Relaxed structures from a DFT study of Ir(C2H4)Cp adsorbed on Si-terminated IrSi(011) (axes b < a < c)

They can include metastable forms and reference structures, such as a clean host or a free molecule. Learned potentials proposed many of the starting structures, and made any amorphous part.

A slab (C7H9Ir49Si48), relaxed in rev-vdW-DF2 with the first 48 atoms held:
113
Lattice="13.176 0 0 -5.5698 11.9409 0 0 0 25" pbc="T T F"
Si 6.923 2.416 6
Si -0.296 2.818 6
Si 2.237 5.401 6
Si 8.194 5.803 6
Si -2.449 8.386 6
Si 3.507 8.788 6
Si 6.04 11.371 6
Si -1.179 11.774 6
Ir 0.398 0.6 6.788
Ir 4.62 2.107 6.788
Ir 8.888 3.585 6.788
Ir -0.066 5.092 6.788
Ir 4.201 6.571 6.788
Ir 8.423 8.078 6.788
Ir -0.485 9.556 6.788
Ir 3.737 11.063 6.788
Ir 6.696 0.194 7.05
Ir 10.963 1.672 7.05
Ir 2.009 3.179 7.05
Ir 6.277 4.657 7.05
Ir -2.677 6.164 7.05
Ir 1.59 7.643 7.05
Ir 5.812 9.15 7.05
Ir -3.096 10.628 7.05
Si 2.703 0.961 7.837
Si 8.66 1.364 7.837
Si 11.193 3.947 7.837
Si 3.973 4.349 7.837
Si 6.506 6.932 7.837
Si -0.713 7.334 7.837
Si 1.82 9.917 7.837
Si 7.777 10.319 7.837
Si 12.434 0.724 8.916
Si 5.215 1.126 8.916
Si 7.747 3.709 8.916
Si 0.528 4.111 8.916
Si 3.061 6.694 8.916
Si 9.018 7.096 8.916
Si -1.625 9.68 8.916
Si 4.331 10.082 8.916
Ir 10.131 0.415 9.704
Ir 1.222 1.894 9.704
Ir 5.444 3.401 9.704
Ir 9.712 4.879 9.704
Ir 0.758 6.386 9.704
Ir 5.025 7.864 9.704
Ir -3.929 9.371 9.704
Ir 0.339 10.849 9.704
Ir 3.315 0.009 9.931
Ir 7.511 1.494 9.906
Ir -1.377 2.977 9.902
Ir 2.842 4.498 9.901
Ir 7.109 5.96 9.939
Ir -1.846 7.479 9.917
Ir 2.427 8.943 9.91
Ir 6.639 10.464 9.913
Si 3.517 2.29 10.72
Si 9.497 2.649 10.706
Si -1.179 5.262 10.731
Si 7.307 8.254 10.746
Si 0.142 8.613 10.749
Si 2.647 11.221 10.741
Si -4.568 11.612 10.743
Si 4.845 5.606 10.785
Si 6.103 2.511 11.81
Si 0.087 2.127 11.881
Si 8.583 5.132 11.882
Si 1.45 5.483 11.864
Si 3.911 8.118 11.892
Si -3.238 8.46 11.886
Si -0.787 11.05 11.855
Si 5.206 11.469 11.942
Ir 10.942 1.861 12.534
Ir 2.172 3.246 12.495
Ir 6.804 0.256 12.569
Ir -2.536 6.241 12.592
Ir 1.616 7.814 12.6
Ir 5.949 9.238 12.604
Ir -3.101 10.802 12.569
Ir 4.209 1.301 12.744
Ir 6.315 4.796 12.706
Ir 8.357 2.868 12.77
Ir -0.487 4.326 12.774
Ir 3.678 5.833 12.799
Ir 7.998 7.327 12.797
Ir -1.003 8.841 12.805
Ir 3.299 10.318 12.8
Ir 7.469 11.849 12.807
Si 1.876 1.061 13.424
Si 10.354 4.015 13.403
Si -0.268 6.597 13.411
Si 5.658 7.002 13.425
Si 8.21 9.605 13.412
Si 0.977 10.003 13.442
Si 9.057 0.656 13.675
Si 4.185 3.68 13.819
Ir 6.19 2.358 14.337
C 8.73 0.958 15.527
H 8.529 3.14 15.506
C 7.897 2.252 15.668
C 3.854 3.68 15.783
H 8.176 0.083 15.907
C 2.964 2.534 16.035
H 1.876 2.592 15.98
H 9.668 1.032 16.108
C 5.244 3.168 16.099
H 3.553 4.672 16.139
C 3.706 1.4 16.226
C 5.12 1.735 16.247
H 3.311 0.393 16.359
H 5.955 3.797 16.637
H 5.846 1.096 16.749
H 7.526 2.328 16.706

A slab (C7H9Ir49Si48), relaxed in rev-vdW-DF2 with the first 48 atoms held:
113
Lattice="13.176 0 0 -5.5698 11.9409 0 0 0 25" pbc="T T F"
Si 6.923 2.416 6
Si -0.296 2.818 6
Si 2.237 5.401 6
Si 8.194 5.803 6
Si -2.449 8.386 6
Si 3.507 8.788 6
Si 6.04 11.371 6
Si -1.179 11.774 6
Ir 0.398 0.6 6.788
Ir 4.62 2.107 6.788
Ir 8.888 3.585 6.788
Ir -0.066 5.092 6.788
Ir 4.201 6.571 6.788
Ir 8.423 8.078 6.788
Ir -0.485 9.556 6.788
Ir 3.737 11.063 6.788
Ir 6.696 0.194 7.05
Ir 10.963 1.672 7.05
Ir 2.009 3.179 7.05
Ir 6.277 4.657 7.05
Ir -2.677 6.164 7.05
Ir 1.59 7.643 7.05
Ir 5.812 9.15 7.05
Ir -3.096 10.628 7.05
Si 2.703 0.961 7.837
Si 8.66 1.364 7.837
Si 11.193 3.947 7.837
Si 3.973 4.349 7.837
Si 6.506 6.932 7.837
Si -0.713 7.334 7.837
Si 1.82 9.917 7.837
Si 7.777 10.319 7.837
Si 12.434 0.724 8.916
Si 5.215 1.126 8.916
Si 7.747 3.709 8.916
Si 0.528 4.111 8.916
Si 3.061 6.694 8.916
Si 9.018 7.096 8.916
Si -1.625 9.68 8.916
Si 4.331 10.082 8.916
Ir 10.131 0.415 9.704
Ir 1.222 1.894 9.704
Ir 5.444 3.401 9.704
Ir 9.712 4.879 9.704
Ir 0.758 6.386 9.704
Ir 5.025 7.864 9.704
Ir -3.929 9.371 9.704
Ir 0.339 10.849 9.704
Ir 7.527 1.504 9.912
Ir 2.834 4.486 9.906
Ir 7.11 5.956 9.914
Ir -1.856 7.49 9.917
Ir 2.425 8.939 9.917
Ir 6.639 10.463 9.908
Ir -2.264 11.925 9.913
Ir -1.378 2.971 9.991
Si 3.516 2.265 10.726
Si -1.176 5.297 10.652
Si 4.811 5.632 10.734
Si 7.309 8.245 10.723
Si 0.153 8.607 10.731
Si 2.628 11.227 10.721
Si -4.553 11.594 10.742
Si 9.497 2.642 10.753
Si 0.085 2.068 11.865
Si 6.11 2.463 11.873
Si 8.571 5.09 11.87
Si 1.414 5.445 11.873
Si 3.879 8.071 11.881
Si -3.268 8.444 11.863
Si -0.802 11.059 11.883
Si 5.25 11.454 11.888
Ir 2.14 3.226 12.539
Ir -2.543 6.231 12.484
Ir 6.812 0.246 12.568
Ir -0.571 4.266 12.629
Ir 6.271 4.796 12.576
Ir 1.581 7.764 12.609
Ir 5.933 9.209 12.56
Ir -3.096 10.762 12.602
Ir 4.176 1.311 12.787
Ir 11.016 1.819 12.825
Ir 8.347 2.841 12.798
Ir 3.662 5.824 12.793
Ir 7.964 7.279 12.775
Ir -1.022 8.794 12.755
Ir 3.288 10.269 12.769
Ir 7.487 11.786 12.807
Si 9.044 0.596 13.371
Si 1.854 1.024 13.419
Si 4.388 3.591 13.409
Si 5.636 6.993 13.401
Si 8.193 9.546 13.422
Si 0.946 9.965 13.399
Si 10.255 4.03 13.487
Si -0.293 6.53 13.463
C 11.487 2.016 14.958
H 0.122 3.222 14.995
Ir -1.728 5.257 15.05
H 12.081 1.111 15.179
C -0.903 3.243 15.395
H -2.73 8.135 15.353
H 10.548 1.943 15.528
C -2.443 7.278 15.959
H 8.823 6.091 16.063
C 9.876 6.186 16.323
H -0.282 7.694 16.416
H -0.822 3.222 16.497
C -1.146 7.043 16.52
C 10.655 5.26 17.094
C -1.176 5.792 17.192
H 10.293 4.342 17.55
H -0.343 5.328 17.713

A slab (C7H9Ir49Si48), relaxed in rev-vdW-DF2 with the first 48 atoms held:
113
Lattice="13.176 0 0 -5.5698 11.9409 0 0 0 25" pbc="T T F"
Si 6.923 2.416 6
Si -0.296 2.818 6
Si 2.237 5.401 6
Si 8.194 5.803 6
Si -2.449 8.386 6
Si 3.507 8.788 6
Si 6.04 11.371 6
Si -1.179 11.774 6
Ir 0.398 0.6 6.788
Ir 4.62 2.107 6.788
Ir 8.888 3.585 6.788
Ir -0.066 5.092 6.788
Ir 4.201 6.571 6.788
Ir 8.423 8.078 6.788
Ir -0.485 9.556 6.788
Ir 3.737 11.063 6.788
Ir 6.696 0.194 7.05
Ir 10.963 1.672 7.05
Ir 2.009 3.179 7.05
Ir 6.277 4.657 7.05
Ir -2.677 6.164 7.05
Ir 1.59 7.643 7.05
Ir 5.812 9.15 7.05
Ir -3.096 10.628 7.05
Si 2.703 0.961 7.837
Si 8.66 1.364 7.837
Si 11.193 3.947 7.837
Si 3.973 4.349 7.837
Si 6.506 6.932 7.837
Si -0.713 7.334 7.837
Si 1.82 9.917 7.837
Si 7.777 10.319 7.837
Si 12.434 0.724 8.916
Si 5.215 1.126 8.916
Si 7.747 3.709 8.916
Si 0.528 4.111 8.916
Si 3.061 6.694 8.916
Si 9.018 7.096 8.916
Si -1.625 9.68 8.916
Si 4.331 10.082 8.916
Ir 10.131 0.415 9.704
Ir 1.222 1.894 9.704
Ir 5.444 3.401 9.704
Ir 9.712 4.879 9.704
Ir 0.758 6.386 9.704
Ir 5.025 7.864 9.704
Ir -3.929 9.371 9.704
Ir 0.339 10.849 9.704
Ir 3.313 -0.001 9.919
Ir 7.522 1.501 9.916
Ir -1.372 2.978 9.912
Ir 2.834 4.483 9.912
Ir 7.123 5.966 9.921
Ir -1.85 7.474 9.911
Ir 2.43 8.948 9.912
Ir 6.639 10.458 9.922
Si 9.512 2.647 10.728
Si -1.178 5.258 10.739
Si 4.821 5.657 10.678
Si 7.291 8.259 10.744
Si 0.13 8.627 10.737
Si 2.63 11.225 10.746
Si -4.547 11.606 10.748
Si 3.514 2.268 10.763
Si 0.114 2.127 11.885
Si 6.126 2.486 11.892
Si 8.601 5.107 11.865
Si 1.423 5.466 11.865
Si 3.932 8.085 11.896
Si -3.227 8.477 11.88
Si -0.774 11.103 11.886
Si 5.263 11.422 11.89
Ir 6.274 4.846 12.499
Ir 6.854 0.278 12.603
Ir 10.979 1.834 12.577
Ir 2.164 3.252 12.594
Ir -2.527 6.25 12.585
Ir 1.597 7.815 12.569
Ir -3.072 10.809 12.609
Ir 3.651 5.816 12.678
Ir 5.958 9.207 12.652
Ir 4.213 1.352 12.837
Ir 8.375 2.867 12.782
Ir -0.49 4.32 12.802
Ir 8.008 7.297 12.758
Ir -1.001 8.853 12.803
Ir 3.318 10.28 12.807
Ir 7.493 11.825 12.802
Si 9.109 0.624 13.409
Si 1.859 1.054 13.43
Si 10.351 4.029 13.404
Si -0.28 6.613 13.411
Si 8.223 9.578 13.417
Si 0.98 10.005 13.41
Si 4.42 3.628 13.51
Si 5.683 6.961 13.493
H 6.954 3.14 15.019
H 7.887 5.457 15.018
H 1.996 5.164 15.151
Ir 5.122 5.219 15.262
H 3.087 7.624 15.264
C 6.662 3.835 15.813
C 7.196 5.159 15.809
C 2.815 5.465 15.802
C 3.395 6.773 15.87
C 3.496 4.622 16.733
H 6.407 3.35 16.76
H 7.337 5.692 16.753
C 4.44 6.753 16.839
H 3.267 3.58 16.939
H 5.065 7.595 17.123
C 4.515 5.416 17.367
H 5.19 5.08 18.152

A slab (C7H9Ir49Si48), relaxed in rev-vdW-DF2 with the first 48 atoms held:
113
Lattice="13.176 0 0 -5.5698 11.9409 0 0 0 25" pbc="T T F"
Si 6.923 2.416 6
Si -0.296 2.818 6
Si 2.237 5.401 6
Si 8.194 5.803 6
Si -2.449 8.386 6
Si 3.507 8.788 6
Si 6.04 11.371 6
Si -1.179 11.774 6
Ir 0.398 0.6 6.788
Ir 4.62 2.107 6.788
Ir 8.888 3.585 6.788
Ir -0.066 5.092 6.788
Ir 4.201 6.571 6.788
Ir 8.423 8.078 6.788
Ir -0.485 9.556 6.788
Ir 3.737 11.063 6.788
Ir 6.696 0.194 7.05
Ir 10.963 1.672 7.05
Ir 2.009 3.179 7.05
Ir 6.277 4.657 7.05
Ir -2.677 6.164 7.05
Ir 1.59 7.643 7.05
Ir 5.812 9.15 7.05
Ir -3.096 10.628 7.05
Si 2.703 0.961 7.837
Si 8.66 1.364 7.837
Si 11.193 3.947 7.837
Si 3.973 4.349 7.837
Si 6.506 6.932 7.837
Si -0.713 7.334 7.837
Si 1.82 9.917 7.837
Si 7.777 10.319 7.837
Si 12.434 0.724 8.916
Si 5.215 1.126 8.916
Si 7.747 3.709 8.916
Si 0.528 4.111 8.916
Si 3.061 6.694 8.916
Si 9.018 7.096 8.916
Si -1.625 9.68 8.916
Si 4.331 10.082 8.916
Ir 10.131 0.415 9.704
Ir 1.222 1.894 9.704
Ir 5.444 3.401 9.704
Ir 9.712 4.879 9.704
Ir 0.758 6.386 9.704
Ir 5.025 7.864 9.704
Ir -3.929 9.371 9.704
Ir 0.339 10.849 9.704
Ir 7.523 1.501 9.91
Ir -1.376 2.971 9.908
Ir 2.833 4.481 9.907
Ir 7.114 5.952 9.9
Ir -1.852 7.474 9.905
Ir 2.429 8.945 9.907
Ir 6.637 10.463 9.914
Ir -2.267 11.922 9.906
Si 3.512 2.259 10.735
Si 9.505 2.65 10.73
Si -1.172 5.251 10.726
Si 4.818 5.643 10.718
Si 7.307 8.253 10.719
Si 0.129 8.621 10.727
Si 2.635 11.216 10.734
Si -4.558 11.598 10.771
Si 0.09 2.064 11.887
Si 6.123 2.484 11.881
Si 8.585 5.097 11.863
Si 1.436 5.45 11.872
Si 3.949 8.079 11.921
Si -3.267 8.467 11.888
Si -0.791 11.079 11.874
Si 5.268 11.442 11.871
Ir 6.265 4.833 12.533
Ir -2.534 6.241 12.548
Ir 6.832 0.266 12.566
Ir 10.955 1.848 12.58
Ir 2.139 3.224 12.564
Ir 1.604 7.802 12.552
Ir 5.938 9.215 12.577
Ir -3.083 10.771 12.603
Ir 3.665 5.84 12.737
Ir 7.979 7.279 12.705
Ir 4.192 1.329 12.799
Ir 8.355 2.878 12.791
Ir -0.498 4.303 12.783
Ir -1.007 8.828 12.79
Ir 3.312 10.289 12.806
Ir 7.485 11.782 12.856
Si 9.071 0.636 13.355
Si 1.865 1.01 13.422
Si 4.399 3.625 13.405
Si 10.34 4.041 13.402
Si -0.278 6.589 13.389
Si 0.973 9.989 13.396
Si 5.655 6.995 13.616
Si 8.286 9.508 13.628
H 11.609 1.225 15.205
Ir 6.686 10.108 15.166
C 5.639 7.215 15.488
H 7.767 7.596 15.493
H 4.682 7.678 15.781
C 11.696 0.357 15.855
C 6.844 8.076 15.857
H 5.694 6.22 15.97
H 4.009 11.564 16.019
H 0.727 0.293 16.315
C 5.057 11.467 16.295
C 7.345 11.797 16.432
H 6.949 8.14 16.951
C 5.593 10.451 17.132
C 7.018 10.666 17.247
H 5.024 9.661 17.617
H 7.711 10.101 17.863

A slab (C7H9Ir49Si48), relaxed in rev-vdW-DF2 with the first 48 atoms held:
113
Lattice="13.176 0 0 -5.5698 11.9409 0 0 0 25" pbc="T T F"
Si 6.923 2.416 6
Si -0.296 2.818 6
Si 2.237 5.401 6
Si 8.194 5.803 6
Si -2.449 8.386 6
Si 3.507 8.788 6
Si 6.04 11.371 6
Si -1.179 11.774 6
Ir 0.398 0.6 6.788
Ir 4.62 2.107 6.788
Ir 8.888 3.585 6.788
Ir -0.066 5.092 6.788
Ir 4.201 6.571 6.788
Ir 8.423 8.078 6.788
Ir -0.485 9.556 6.788
Ir 3.737 11.063 6.788
Ir 6.696 0.194 7.05
Ir 10.963 1.672 7.05
Ir 2.009 3.179 7.05
Ir 6.277 4.657 7.05
Ir -2.677 6.164 7.05
Ir 1.59 7.643 7.05
Ir 5.812 9.15 7.05
Ir -3.096 10.628 7.05
Si 2.703 0.961 7.837
Si 8.66 1.364 7.837
Si 11.193 3.947 7.837
Si 3.973 4.349 7.837
Si 6.506 6.932 7.837
Si -0.713 7.334 7.837
Si 1.82 9.917 7.837
Si 7.777 10.319 7.837
Si 12.434 0.724 8.916
Si 5.215 1.126 8.916
Si 7.747 3.709 8.916
Si 0.528 4.111 8.916
Si 3.061 6.694 8.916
Si 9.018 7.096 8.916
Si -1.625 9.68 8.916
Si 4.331 10.082 8.916
Ir 10.131 0.415 9.704
Ir 1.222 1.894 9.704
Ir 5.444 3.401 9.704
Ir 9.712 4.879 9.704
Ir 0.758 6.386 9.704
Ir 5.025 7.864 9.704
Ir -3.929 9.371 9.704
Ir 0.339 10.849 9.704
Ir 3.317 0 9.916
Ir 7.515 1.498 9.914
Ir -1.375 2.97 9.874
Ir 2.841 4.488 9.949
Ir 7.116 5.96 9.908
Ir -1.847 7.467 9.911
Ir 2.425 8.949 9.915
Ir 6.66 10.481 9.936
Si 9.486 2.663 10.706
Si 4.83 5.637 10.731
Si 7.327 8.238 10.723
Si 0.125 8.629 10.746
Si 3.5 2.272 10.777
Si -1.166 5.236 10.763
Si 2.6 11.241 10.761
Si -4.526 11.613 10.75
Si 0.13 2.135 11.815
Si 6.141 2.468 11.906
Si 8.597 5.101 11.887
Si 1.429 5.479 11.885
Si 3.89 8.098 11.874
Si -3.23 8.464 11.879
Si -0.749 11.125 11.898
Si 5.189 11.44 11.863
Ir 11.029 1.85 12.454
Ir 5.955 9.207 12.536
Ir 6.29 4.809 12.564
Ir -2.529 6.249 12.581
Ir 1.594 7.822 12.59
Ir -3.097 10.811 12.601
Ir 6.883 0.291 12.665
Ir 2.076 3.253 12.661
Ir 4.17 1.341 12.838
Ir 8.401 2.824 12.793
Ir 3.677 5.845 12.775
Ir 7.999 7.298 12.784
Ir -1.004 8.873 12.806
Ir 3.313 10.29 12.773
Ir 7.401 11.805 12.76
Ir -0.503 4.351 12.905
Si 4.391 3.619 13.41
Si 10.338 4.021 13.403
Si -0.294 6.646 13.413
Si 5.658 7.007 13.396
Si 8.207 9.589 13.378
Si 0.983 10.023 13.443
Si 9.22 0.634 13.62
Si 1.912 0.955 13.608
Ir 0.032 2.071 14.483
C 10.145 0.53 15.364
H 4.812 10.202 15.37
H 2.312 3.215 15.597
H 0.292 4.635 15.576
C 5.275 11.169 15.568
C 11.216 1.545 15.712
C 1.391 2.823 16.029
C 0.228 3.631 15.999
C 6.556 11.364 15.974
H 9.308 0.66 16.085
H 10.923 2.532 16.065
C 12.38 0.854 16.166
H 7.28 10.579 16.195
H 1.546 2.091 16.825
H -0.533 3.516 16.776
H -0.192 1.184 17.012
